Relaxed structures: bilayer HfSiTe

The layers stand free in vacuum.

One layer alone (2 Hf, 2 Si and 2 Te atoms), relaxed in r2SCAN+rVV10:
6
Lattice="3.6405 0 0 0 3.6405 0 0 0 32.4" pbc="T T F"
Te 1.82 0 17.731
Hf 0 1.82 19.124
Si 0 0 21.218
Si 1.82 1.82 21.218
Hf 1.82 0 23.311
Te 0 1.82 24.704
